Relaxed structures from a DFT study of an O vacancy near the interface of HfO2/SiO2 on Si0.5Ge0.5(001) strained to Si

They can include metastable forms and reference structures, such as a clean host or a free molecule. Learned potentials proposed many of the starting structures, and made any amorphous part.

A periodic cell (Ge40H4Hf33O129Si82, charge -2), relaxed in r2SCAN:
288
Lattice="10.8885 0 0 0 10.8885 0 1.0953 -0.3708 38.3968" pbc="T T T"
O 8.321 8.118 0.03
Si 9.473 9.263 0.148
Si 4.046 3.854 0.17
Si 4.044 9.431 0.246
Si 1.607 1.737 0.277
Si 1.982 7.049 0.258
Si 7.492 1.8 0.447
Si 9.126 3.607 0.447
Si 7.222 6.965 0.353
Si 2.836 0.086 1.505
Si 0.207 8.098 1.453
Ge 5.614 8.222 1.543
Si 8.493 0.034 1.578
Si 5.646 2.743 1.556
Si 3.042 5.479 1.586
Ge 0.085 2.795 1.684
Si 8.312 5.403 1.685
Si 4.253 1.378 2.919
Si 9.761 6.782 2.945
Ge 1.54 9.515 2.9
Ge 1.562 4.196 2.994
Ge 4.326 6.838 3.039
Ge 7.03 9.6 2.957
Ge 9.76 1.317 3.118
Ge 6.929 4.088 3.078
Si 5.571 0.01 4.345
Si 2.923 2.738 4.312
Si 8.393 8.16 4.302
Si 8.359 2.728 4.423
Si 0.157 5.479 4.417
Si 2.924 8.219 4.36
Ge 5.639 5.487 4.515
Ge 0.258 10.84 4.471
Ge 1.619 1.418 5.827
Ge 6.968 1.352 5.761
Ge 4.185 4.09 5.806
Si 9.709 4.092 5.806
Ge 1.56 6.846 5.763
Ge 9.667 9.5 5.799
Si 4.259 9.55 5.786
Ge 7.071 6.883 5.851
Si 2.955 0.012 7.205
Si 8.339 0.016 7.174
Ge 5.607 2.735 7.19
Si 11.034 2.726 7.201
Si 8.394 5.441 7.217
Si 2.887 5.496 7.194
Si 5.588 8.196 7.206
Ge 11.062 8.163 7.221
Ge 4.254 1.391 8.644
Si 9.67 1.358 8.572
Ge 1.538 4.115 8.579
Ge 6.984 4.11 8.619
Si 4.244 6.814 8.588
Ge 1.557 9.568 8.608
Ge 6.998 9.552 8.595
Ge 9.689 6.812 8.662
Si 10.965 -0.027 9.965
Si 8.322 2.678 9.979
Si 2.926 2.815 10.003
Si 5.561 5.448 9.995
Si 2.918 8.17 9.971
Si 8.333 8.202 10.032
Ge 5.661 0.045 10.054
Ge 11.083 5.454 10.072
Ge 1.517 1.37 11.232
Ge 9.611 4.066 11.383
Ge 6.939 6.812 11.383
Ge 4.258 9.527 11.39
Ge 7.019 1.399 11.547
Si 4.269 4.125 11.47
Ge 1.58 6.875 11.472
Si 9.639 9.552 11.451
Si 2.888 0.08 12.635
Ge 11.021 2.652 12.693
Si 8.284 5.454 12.774
Si 10.983 8.191 12.826
Si 8.302 -0.086 12.947
Si 5.592 2.775 12.914
Si 2.977 5.528 12.862
Ge 5.616 8.187 12.886
Ge 1.516 4.097 14.016
Ge 1.567 9.619 14.039
Si 4.201 1.31 14.145
Ge 9.702 1.308 14.234
Si 9.585 6.817 14.17
Ge 6.96 4.187 14.334
Ge 4.225 6.903 14.432
Ge 6.969 9.473 14.506
Si 2.606 2.516 15.348
Si 10.848 5.246 15.338
Si 0.497 0.234 15.492
Si 8.685 2.998 15.487
Si 3.192 8.804 15.549
Si 4.987 10.438 15.52
Si 6.087 6.023 15.649
Si 7.988 7.6 15.753
O 1.52 1.436 15.935
O 9.807 4.108 15.975
H 0.71 5.912 16.428
O 3.133 3.293 16.684
O 8.176 2.209 16.83
H 5.237 0.046 16.906
O 11.114 10.329 16.906
O 2.381 8.691 17.015
O 5.455 5.681 17.138
O 8.653 7.803 17.292
Si 1.176 9.407 17.857
Si 2.688 3.391 18.234
Si 7.918 2.719 18.339
O 6.575 3.619 18.254
O 1.16 3.987 18.384
Si 5.442 4.751 18.445
O 10.076 5.862 18.366
Si 9.685 7.427 18.5
O 11.055 8.295 18.473
O 9.323 3.403 18.83
O 3.927 4.28 18.837
O 2.766 1.924 18.906
Si 10.585 4.447 18.983
O 1.874 10.293 19.031
O 7.466 1.507 19.29
O 5.995 5.61 19.698
Si 2.104 0.794 19.851
O 8.963 7.677 19.968
O 0.634 1.379 20.251
O 6.743 10.051 20.3
Si 7.597 0.535 20.563
O 10.802 4.679 20.561
O 9.206 0.276 20.702
O 2.975 0.577 21.192
Si 6.443 5.17 21.187
Si 10.438 1.053 21.378
O 7.887 4.504 21.421
Si 9.229 7.963 21.548
Hf 6.059 8.782 21.633
O 5.338 4.128 21.793
O 6.442 6.637 21.9
O 10.421 8.917 21.863
O 7.169 1.177 21.972
O 3.312 5.732 22.012
Hf 9.777 4.458 22.167
O 4.203 8.207 22.19
O 10.06 2.41 22.253
O 9.368 6.565 22.422
O 7.912 8.562 22.398
O 2.893 3.129 22.503
Si 3.942 4.339 22.548
O 1.605 7.676 22.462
O 11.057 0.257 22.651
Si 3.07 7.169 22.697
O 5.473 10.24 22.89
Hf 3.197 1.026 23.124
Hf 0.734 9.214 23.422
O 11.339 4.807 23.485
O 2.622 9.938 23.589
Hf 7.63 6.633 23.697
Hf 6.651 0.828 23.86
O 4.985 1.94 23.87
O 1.613 1.793 24.053
O 3.892 4.565 24.206
O 6.509 4.998 24.163
Hf 10.469 1.519 24.29
O 8.451 1.978 24.343
O 8.9 4.862 24.3
O 3.394 7.193 24.37
O 5.924 7.609 24.393
Hf 1.885 3.799 24.514
Hf 4.479 9.194 24.453
O 11.512 7.817 24.968
Hf 10.476 6.024 25.072
O 8.787 7.464 25.131
O 10.677 10.578 25.058
O 6.246 10.138 25.227
Hf 7.531 3.592 25.348
Hf 5.08 5.92 25.327
O 3.747 0.329 25.35
O 11.03 3.06 25.588
O 1.422 5.472 25.802
O 6.613 1.668 25.869
Hf 4.555 2.198 25.989
O 2.728 3.009 26.258
O 5.622 4.015 26.289
Hf 2.191 7.315 26.342
O 3.75 8.761 26.354
O 6.744 6.274 26.652
O 3.796 6.028 26.846
O 9.842 5.999 26.948
O 8.623 9.781 26.858
Hf 6.804 -0.242 27.093
Hf 8.333 7.605 27.12
Hf 10.546 10.41 27.113
O 1.483 0.77 27.182
O 8.035 3.758 27.236
O 1.308 9.113 27.192
Hf 3.065 10.48 27.212
O 9.958 1.448 27.36
Hf 0.972 2.708 27.489
O 4.751 0.897 27.663
O 6.551 8.792 27.892
Hf 6.544 4.918 28.22
O 1.973 6.902 28.401
O 10.006 7.958 28.35
O 7.307 1.133 28.523
O 10.421 3.91 28.535
Hf 8.907 2.49 28.697
O 2.261 3.802 28.66
O 4.919 3.722 28.835
Hf 3.422 5.47 28.83
O 8.062 6.172 28.881
Hf 9.993 5.854 29.072
O 5.262 6.403 29.178
O 2.796 9.722 29.188
O 10.655 10.337 29.204
Hf 0.87 8.514 29.301
Hf 5.621 1.89 29.493
O 0.96 1.868 29.681
O 7.329 3.47 29.723
Hf 5.806 8.331 29.713
O 5.442 10.48 29.969
O 3.76 1.505 30.207
O 11.097 6.941 30.444
Hf 2.395 2.973 30.525
O 9.31 1.881 30.599
O 2.93 5.127 30.717
O 7.42 8.208 30.701
Hf 3.639 10.362 30.832
Hf 10.933 0.491 30.908
O 9.569 4.661 31.068
O 4.436 8.472 31.215
O 0.954 9.361 31.217
O 5.883 2.506 31.555
Hf 7.955 3.239 31.71
O 1.985 0.855 31.924
O 1.089 3.683 31.98
Si 10.608 4.496 32.283
Si 7.746 8.404 32.269
O 3.538 3.381 32.394
O 7.109 4.928 32.399
O 9.205 7.842 32.536
Hf 11.198 7.867 32.468
O 9.914 0.095 32.604
O 2.424 7.212 32.59
O 7.496 9.951 32.644
Si 4.87 2.602 32.834
Hf 2.543 5.182 32.787
O 11.267 5.808 32.947
O 7.835 1.705 32.95
O 3.249 9.837 33.022
O 6.535 7.59 33.084
Si 8.441 0.249 33.249
O 4.298 1.117 33.204
Si 2.786 0.475 33.311
O 4.76 5.943 33.265
Hf 4.088 7.951 33.28
O 9.795 3.576 33.383
Si 6.41 5.935 33.416
O 5.472 3.319 34.171
O 11.225 8.72 34.26
O 1.959 0.777 34.627
O 2.479 5.198 34.749
O 7.22 5.836 34.829
O 8.297 0.069 34.872
Si 10.014 3.431 35.046
O 3.453 7.614 35.14
O 11.539 2.874 35.385
O 3.516 2.54 35.64
O 8.812 2.512 35.576
O 9.679 4.916 35.572
O 9.29 7.465 35.564
Si 5.143 2.798 35.702
Si 10.789 8.137 35.695
O 6.222 1.562 35.826
Si 1.989 1.949 35.761
Si 8.524 6.054 35.791
Si 2.479 6.451 35.771
Si 7.835 1.243 35.885
O 11.855 6.972 36.041
O 10.854 9.21 36.942
O 5.479 3.791 36.951
O 1.901 1.247 37.215
O 2.898 5.886 37.234
O 7.917 5.958 37.291
O 8.163 0.784 37.384
H 5.742 9.61 37.397
H 10.688 3.65 37.504
O 4.021 7.941 38.208
O 3.952 2.373 38.381

A periodic cell (Ge40H4Hf33O129Si82, charge +2), relaxed in r2SCAN:
288
Lattice="10.8885 0 0 0 10.8885 0 1.0953 -0.3708 38.3968" pbc="T T T"
O 2.827 2.741 0.06
Si 4.018 3.851 0.145
O 8.296 8.117 0.103
Si 9.448 9.259 0.12
Si 1.953 7.031 0.217
Si 4.019 9.431 0.209
Si 1.573 1.727 0.256
Si 7.199 6.947 0.327
Si 7.469 1.793 0.407
Si 9.107 3.611 0.421
Si 0.188 8.093 1.44
Si 2.817 0.08 1.499
Si 5.631 2.737 1.545
Ge 5.587 8.217 1.524
Si 8.456 0.031 1.572
Si 3.004 5.473 1.584
Ge 0.05 2.787 1.68
Si 8.294 5.394 1.684
Si 4.234 1.372 2.904
Si 9.742 6.78 2.927
Ge 1.516 9.507 2.874
Ge 6.992 9.59 2.935
Ge 1.529 4.185 2.973
Ge 4.291 6.841 3.01
Ge 9.724 1.314 3.1
Ge 6.905 4.082 3.058
Si 5.56 0.014 4.349
Si 2.89 2.73 4.316
Si 8.357 8.154 4.302
Si 8.333 2.731 4.441
Si 0.14 5.476 4.414
Si 2.898 8.219 4.376
Ge 5.607 5.483 4.502
Ge 0.233 10.832 4.461
Ge 6.952 1.343 5.759
Ge 1.585 1.4 5.813
Ge 4.167 4.087 5.789
Si 9.698 4.093 5.801
Ge 1.543 6.83 5.753
Ge 7.037 6.865 5.833
Ge 9.649 9.493 5.779
Si 4.249 9.55 5.781
Si 2.924 0.01 7.217
Si 8.328 0.01 7.192
Ge 5.594 2.735 7.2
Si 11.032 2.726 7.21
Si 8.367 5.439 7.224
Si 2.876 5.492 7.215
Si 5.585 8.193 7.213
Ge 11.048 8.158 7.226
Ge 4.241 1.387 8.634
Si 9.668 1.353 8.577
Ge 1.534 4.107 8.583
Ge 6.969 4.101 8.619
Si 4.242 6.81 8.595
Ge 6.991 9.538 8.596
Ge 1.534 9.552 8.614
Ge 9.676 6.807 8.653
Si 10.969 -0.022 9.992
Si 8.311 2.676 9.999
Si 2.924 2.811 10.032
Si 5.566 5.448 10.015
Si 2.9 8.163 10.001
Ge 5.656 0.042 10.064
Ge 11.077 5.45 10.087
Si 8.328 8.194 10.062
Ge 1.52 1.365 11.246
Ge 9.607 4.068 11.384
Ge 6.939 6.802 11.4
Ge 4.263 9.521 11.389
Si 4.279 4.122 11.482
Ge 1.569 6.858 11.488
Si 9.648 9.538 11.469
Ge 7.007 1.39 11.552
Si 2.894 0.081 12.673
Ge 11.027 2.655 12.723
Si 8.284 5.442 12.82
Si 5.606 2.773 12.94
Si 2.978 5.518 12.887
Ge 5.618 8.185 12.905
Si 10.992 8.181 12.861
Si 8.295 -0.081 12.968
Ge 1.518 4.093 14.037
Ge 1.582 9.601 14.049
Si 4.217 1.312 14.171
Ge 9.715 1.298 14.238
Si 9.598 6.803 14.203
Ge 6.966 4.168 14.368
Ge 4.239 6.896 14.436
Ge 6.966 9.462 14.515
Si 2.611 2.518 15.385
Si 10.865 5.237 15.387
Si 0.506 0.214 15.518
Si 8.695 2.969 15.536
Si 3.205 8.794 15.585
Si 5.014 10.447 15.556
Si 6.081 6.007 15.694
Si 7.991 7.599 15.792
O 1.534 1.412 15.919
O 9.814 4.093 15.967
H 0.739 5.907 16.459
O 3.116 3.31 16.697
O 8.189 2.166 16.849
H 5.289 0.053 16.934
O 11.112 10.294 16.897
O 2.384 8.686 17.017
O 5.408 5.686 17.144
O 8.654 7.803 17.295
Si 1.171 9.389 17.886
O 6.569 3.624 18.163
Si 2.668 3.393 18.266
O 10.056 5.849 18.338
Si 7.899 2.715 18.361
O 1.141 3.99 18.372
Si 5.435 4.736 18.46
Si 9.679 7.411 18.529
O 11.055 8.267 18.463
O 9.306 3.404 18.817
O 3.92 4.272 18.848
O 2.743 1.912 18.89
Si 10.568 4.446 19.001
O 1.872 10.291 19.021
O 7.41 1.529 19.311
O 6.022 5.587 19.685
Si 2.085 0.793 19.86
O 8.95 7.677 19.969
O 0.61 1.368 20.236
O 6.713 10.061 20.309
Si 7.563 0.545 20.585
O 10.792 4.693 20.562
O 9.175 0.3 20.694
O 2.963 0.568 21.184
Si 6.444 5.174 21.197
Si 10.416 1.058 21.378
O 7.886 4.503 21.416
Si 9.218 7.975 21.557
Hf 6.042 8.799 21.661
O 5.328 4.135 21.783
O 10.416 8.929 21.838
O 6.44 6.652 21.884
O 7.136 1.187 21.991
O 3.299 5.739 21.988
O 10.052 2.419 22.248
Hf 9.766 4.465 22.184
O 4.191 8.212 22.19
O 9.356 6.575 22.419
O 7.904 8.58 22.404
O 2.892 3.126 22.492
Si 3.928 4.349 22.533
O 1.592 7.682 22.453
O 11.044 0.262 22.644
Si 3.055 7.17 22.688
O 5.416 10.276 22.906
Hf 3.185 1.019 23.113
Hf 0.721 9.213 23.418
O 11.338 4.818 23.48
O 2.607 9.942 23.596
Hf 7.623 6.643 23.698
Hf 6.614 0.838 23.879
O 4.937 1.947 23.913
O 1.618 1.794 24.046
O 3.872 4.585 24.186
O 6.51 5.004 24.152
Hf 10.463 1.519 24.288
O 8.44 1.971 24.346
O 8.901 4.858 24.288
O 3.382 7.198 24.364
O 5.913 7.616 24.381
Hf 1.878 3.81 24.505
Hf 4.463 9.187 24.459
O 11.506 7.812 24.964
Hf 10.469 6.022 25.076
O 8.782 7.456 25.135
O 10.666 10.579 25.05
O 6.247 10.137 25.223
Hf 7.537 3.597 25.346
Hf 5.072 5.914 25.314
O 3.74 0.321 25.373
O 11.031 3.06 25.579
O 1.416 5.464 25.805
O 6.61 1.66 25.881
Hf 4.573 2.19 26.046
O 2.744 2.993 26.226
O 5.617 4 26.26
Hf 2.186 7.307 26.332
O 3.743 8.762 26.355
O 6.738 6.255 26.648
O 3.793 6.018 26.837
O 9.826 5.98 26.948
O 8.63 9.76 26.856
Hf 6.845 -0.262 27.09
Hf 8.328 7.578 27.124
Hf 10.55 10.409 27.106
O 1.479 0.764 27.172
O 8.025 3.742 27.239
O 1.303 9.103 27.189
Hf 3.044 10.464 27.224
O 9.95 1.442 27.352
Hf 0.963 2.703 27.479
O 4.712 0.878 27.677
O 6.527 8.793 27.885
Hf 6.536 4.902 28.219
O 1.965 6.888 28.395
O 9.997 7.929 28.358
O 7.29 1.115 28.523
O 10.416 3.894 28.536
O 2.267 3.775 28.646
Hf 8.901 2.476 28.7
O 4.928 3.651 28.781
Hf 3.402 5.459 28.813
O 8.05 6.153 28.882
Hf 9.982 5.837 29.078
O 5.249 6.371 29.175
O 2.793 9.702 29.183
O 10.648 10.321 29.196
Hf 0.86 8.498 29.297
Hf 5.62 1.865 29.523
O 0.95 1.85 29.677
O 7.32 3.449 29.731
Hf 5.794 8.308 29.712
O 5.427 10.457 29.977
O 3.756 1.488 30.232
Hf 2.383 2.952 30.52
O 11.093 6.925 30.45
O 9.298 1.862 30.604
O 2.928 5.104 30.707
O 7.409 8.189 30.696
Hf 3.624 10.34 30.833
Hf 10.922 0.474 30.903
O 9.556 4.647 31.07
O 4.425 8.447 31.217
O 0.952 9.348 31.21
O 5.878 2.48 31.57
Hf 7.951 3.222 31.711
O 1.972 0.843 31.933
O 1.082 3.676 31.977
Si 10.602 4.487 32.279
Si 7.733 8.393 32.263
O 3.527 3.369 32.396
O 7.1 4.906 32.408
Hf 11.183 7.851 32.446
O 9.192 7.833 32.548
O 9.906 0.072 32.605
O 2.412 7.201 32.592
O 7.478 9.94 32.641
Si 4.854 2.588 32.834
Hf 2.534 5.172 32.766
O 7.835 1.698 32.977
O 11.253 5.798 32.952
O 3.246 9.826 33.029
O 6.522 7.576 33.081
Si 8.433 0.231 33.239
O 4.282 1.117 33.248
Si 2.775 0.461 33.312
O 4.744 5.928 33.268
Hf 4.082 7.94 33.266
O 9.792 3.562 33.386
Si 6.393 5.923 33.406
O 5.455 3.315 34.176
O 11.229 8.696 34.261
O 1.946 0.76 34.637
O 2.45 5.175 34.745
O 7.202 5.825 34.832
O 8.288 0.046 34.873
Si 10.002 3.417 35.034
O 3.447 7.6 35.151
O 11.522 2.866 35.413
O 8.813 2.498 35.606
O 9.667 4.896 35.589
O 9.283 7.45 35.597
Si 1.971 1.94 35.746
O 3.502 2.526 35.689
Si 5.127 2.784 35.686
Si 2.466 6.436 35.743
Si 10.786 8.115 35.678
O 6.212 1.562 35.85
Si 8.513 6.036 35.767
Si 7.824 1.23 35.857
O 11.855 6.973 36.092
O 10.822 9.202 36.941
O 5.452 3.779 36.958
O 1.872 1.24 37.221
O 2.892 5.856 37.224
O 7.905 5.941 37.287
O 8.137 0.761 37.378
H 5.712 9.611 37.364
H 10.703 3.686 37.507
O 3.993 7.934 38.234

A periodic cell (Ge40H4Hf33O129Si82, charge -2), relaxed in r2SCAN:
288
Lattice="10.8885 0 0 0 10.8885 0 1.0953 -0.3708 38.3968" pbc="T T T"
O 8.312 8.122 0.017
Si 9.459 9.272 0.139
Si 4.032 3.861 0.163
Si 1.971 7.058 0.247
Si 4.036 9.433 0.22
Si 1.598 1.739 0.275
Si 7.212 6.97 0.347
Si 7.484 1.808 0.432
Si 9.118 3.615 0.43
Si 0.204 8.113 1.434
Si 2.836 0.089 1.488
Si 5.645 2.752 1.538
Ge 5.602 8.229 1.528
Si 8.477 0.045 1.569
Si 3.026 5.491 1.575
Ge 0.075 2.801 1.674
Si 8.313 5.413 1.671
Si 4.255 1.382 2.905
Si 9.764 6.794 2.931
Ge 1.542 9.52 2.883
Ge 7.016 9.605 2.942
Ge 1.553 4.202 2.98
Ge 4.318 6.841 3.027
Ge 9.753 1.32 3.107
Ge 6.932 4.092 3.057
Si 5.586 0.031 4.344
Si 2.921 2.749 4.3
Si 8.389 8.174 4.288
Si 8.358 2.738 4.415
Si 0.172 5.5 4.408
Si 2.923 8.226 4.354
Ge 5.637 5.484 4.491
Ge 0.261 10.844 4.452
Ge 1.621 1.419 5.797
Ge 6.979 1.366 5.761
Ge 4.196 4.09 5.799
Si 9.722 4.104 5.786
Ge 1.572 6.856 5.762
Ge 7.067 6.882 5.81
Ge 9.677 9.506 5.787
Si 4.272 9.557 5.772
Si 2.955 0.032 7.188
Si 8.36 0.032 7.169
Ge 5.618 2.74 7.194
Si 11.067 2.742 7.177
Si 2.909 5.508 7.188
Si 8.389 5.461 7.185
Si 5.622 8.203 7.18
Ge 11.075 8.174 7.22
Ge 4.266 1.384 8.641
Si 9.709 1.377 8.559
Ge 1.565 4.12 8.562
Ge 7.002 4.129 8.598
Si 4.282 6.825 8.573
Ge 9.685 6.815 8.64
Ge 1.571 9.584 8.603
Ge 7.023 9.551 8.571
Ge 5.681 0.019 10.033
Si 11.005 0.004 9.975
Si 8.36 2.714 9.954
Si 2.949 2.824 9.998
Ge 11.075 5.444 10.03
Si 5.597 5.464 9.991
Si 2.956 8.194 9.956
Si 8.358 8.222 10.031
Ge 1.551 1.39 11.255
Ge 9.637 4.083 11.401
Ge 6.978 6.824 11.379
Ge 1.567 6.885 11.375
Ge 4.316 9.502 11.419
Ge 7.057 1.394 11.465
Si 4.3 4.131 11.453
Si 9.684 9.565 11.457
Si 2.954 0.101 12.644
Ge 11.047 2.666 12.732
Si 5.681 2.762 12.844
Si 8.348 5.521 12.799
Si 2.942 5.564 12.769
Si 11.037 8.182 12.805
Si 8.305 -0.057 12.93
Ge 5.681 8.15 12.939
Ge 1.561 4.128 14.017
Ge 1.615 9.621 14.012
Si 4.288 1.347 14.133
Si 9.613 6.915 14.217
Ge 9.718 1.312 14.273
Ge 6.972 4.23 14.266
Ge 4.214 6.833 14.379
Ge 7.083 9.419 14.52
Si 10.87 5.284 15.315
Si 2.729 2.595 15.353
Si 0.583 0.246 15.487
Si 8.672 3.066 15.461
Si 4.971 4.856 15.454
Si 3.275 8.781 15.489
Si 5.079 10.425 15.454
O 1.62 1.447 15.848
Si 7.998 7.547 15.932
O 9.825 4.143 15.958
H 0.742 5.899 16.433
O 8.069 2.358 16.818
O 3.051 3.247 16.825
H 5.273 0.011 16.861
O 11.257 10.341 16.925
O 2.497 8.677 16.982
O 5.246 5.317 17.058
O 8.89 8.036 17.326
Si 1.308 9.38 17.842
Si 2.598 3.362 18.346
Si 7.859 2.726 18.363
O 10.084 5.912 18.385
O 6.438 3.481 18.529
O 1.071 3.941 18.459
Si 5.309 4.645 18.497
Si 9.81 7.506 18.522
O 11.236 8.28 18.553
O 9.231 3.469 18.868
O 2.72 1.905 19.021
O 3.805 4.244 19.02
Si 10.515 4.481 18.993
O 2.013 10.232 19.045
O 7.602 1.399 19.241
O 5.909 5.635 19.656
Si 2.085 0.72 19.879
O 9.054 7.727 19.998
O 11.457 1.222 20.235
O 6.694 10.046 20.319
Si 7.566 0.521 20.572
O 10.741 4.71 20.583
O 9.137 0.196 20.882
Si 6.384 5.179 21.133
O 2.924 0.529 21.253
Si 10.416 0.997 21.415
O 7.834 4.534 21.43
Si 9.221 7.966 21.58
Hf 6.023 8.761 21.618
O 5.296 4.135 21.78
O 7.056 1.225 21.937
O 6.381 6.632 21.886
O 3.262 5.737 22.02
O 10.365 8.939 21.998
Hf 9.723 4.439 22.159
O 10.057 2.388 22.257
O 4.173 8.211 22.263
O 9.349 6.557 22.449
O 7.862 8.533 22.397
O 2.851 3.125 22.517
Si 3.9 4.34 22.53
O 1.569 7.682 22.507
O 11.106 0.27 22.697
Si 3.03 7.164 22.724
O 5.447 10.232 22.899
Hf 3.145 1.014 23.137
O 11.298 4.793 23.495
Hf 0.719 9.221 23.487
Hf 7.593 6.603 23.67
O 2.616 9.93 23.655
Hf 6.597 0.838 23.828
O 4.918 1.932 23.902
O 1.605 1.804 24.106
O 3.86 4.567 24.196
O 6.479 4.974 24.172
Hf 10.452 1.528 24.299
O 8.422 1.962 24.334
O 8.868 4.844 24.311
O 3.361 7.174 24.4
O 5.899 7.581 24.412
Hf 1.858 3.817 24.515
Hf 4.476 9.164 24.45
O 11.477 7.815 25.017
Hf 10.443 6.019 25.065
O 8.741 7.437 25.128
O 10.648 10.588 25.082
O 6.237 10.138 25.217
Hf 5.053 5.897 25.329
O 3.732 0.331 25.402
Hf 7.517 3.583 25.353
O 11.007 3.061 25.607
O 1.392 5.468 25.809
O 6.592 1.656 25.868
Hf 4.552 2.183 26.036
O 2.729 3.002 26.251
O 5.605 3.994 26.294
Hf 2.175 7.304 26.35
O 3.734 8.758 26.364
O 6.715 6.257 26.672
O 3.774 6.005 26.855
O 9.805 5.984 26.946
O 8.617 9.757 26.858
Hf 6.83 -0.248 27.074
Hf 8.313 7.574 27.113
Hf 10.536 10.4 27.129
O 1.471 0.76 27.192
O 8.014 3.742 27.246
O 1.302 9.109 27.209
Hf 3.043 10.463 27.232
O 9.94 1.434 27.373
Hf 0.959 2.7 27.492
O 4.715 0.89 27.688
O 6.505 8.812 27.886
Hf 6.527 4.902 28.232
O 9.995 7.941 28.349
O 1.964 6.894 28.413
O 7.283 1.123 28.52
O 10.407 3.9 28.537
Hf 8.894 2.482 28.709
O 2.251 3.788 28.66
O 4.913 3.68 28.822
Hf 3.403 5.46 28.835
O 8.044 6.159 28.889
Hf 9.975 5.843 29.077
O 5.244 6.387 29.187
O 2.791 9.709 29.203
O 10.636 10.323 29.216
Hf 0.854 8.5 29.313
Hf 5.613 1.87 29.529
O 0.943 1.857 29.685
O 7.316 3.454 29.737
Hf 5.782 8.326 29.714
O 5.43 10.483 29.999
O 3.743 1.497 30.224
O 11.083 6.927 30.445
Hf 2.376 2.961 30.532
O 9.297 1.869 30.606
O 2.919 5.107 30.72
O 7.4 8.201 30.691
Hf 10.918 0.48 30.919
Hf 3.624 10.356 30.852
O 9.554 4.655 31.062
O 4.42 8.462 31.215
O 0.938 9.349 31.223
O 5.864 2.498 31.567
Hf 7.944 3.232 31.724
O 1.965 0.844 31.932
O 1.069 3.674 31.982
Si 10.59 4.49 32.281
Si 7.727 8.392 32.261
O 3.515 3.368 32.402
O 7.09 4.921 32.396
O 9.187 7.829 32.524
Hf 11.181 7.857 32.475
O 9.895 0.083 32.608
O 2.407 7.2 32.587
O 7.479 9.939 32.636
Si 4.848 2.592 32.844
Hf 2.524 5.171 32.794
O 7.814 1.69 32.948
O 11.248 5.799 32.949
O 3.231 9.826 33.027
O 6.515 7.579 33.074
O 4.28 1.104 33.207
Si 8.42 0.234 33.25
Si 2.767 0.464 33.321
O 4.741 5.932 33.266
Hf 4.071 7.939 33.284
O 9.767 3.569 33.373
Si 6.391 5.926 33.416
O 5.457 3.314 34.172
O 11.205 8.72 34.255
O 1.939 0.766 34.634
O 2.456 5.193 34.75
O 7.202 5.831 34.825
O 8.269 0.056 34.87
Si 9.992 3.423 35.042
O 3.431 7.608 35.135
O 11.519 2.867 35.368
O 3.496 2.539 35.63
O 8.788 2.504 35.561
O 9.659 4.911 35.559
O 9.272 7.463 35.551
Si 5.124 2.796 35.706
Si 10.768 8.139 35.693
O 6.2 1.558 35.827
Si 1.969 1.947 35.761
Si 8.508 6.051 35.787
Si 2.456 6.447 35.772
Si 7.813 1.234 35.882
O 11.833 6.971 36.034
O 5.462 3.799 36.942
O 10.835 9.218 36.929
O 1.884 1.249 37.213
O 2.878 5.882 37.23
O 7.904 5.959 37.285
O 8.154 0.777 37.375
H 5.732 9.608 37.367
H 10.676 3.645 37.482
O 4.016 7.941 38.18
O 3.941 2.377 38.368
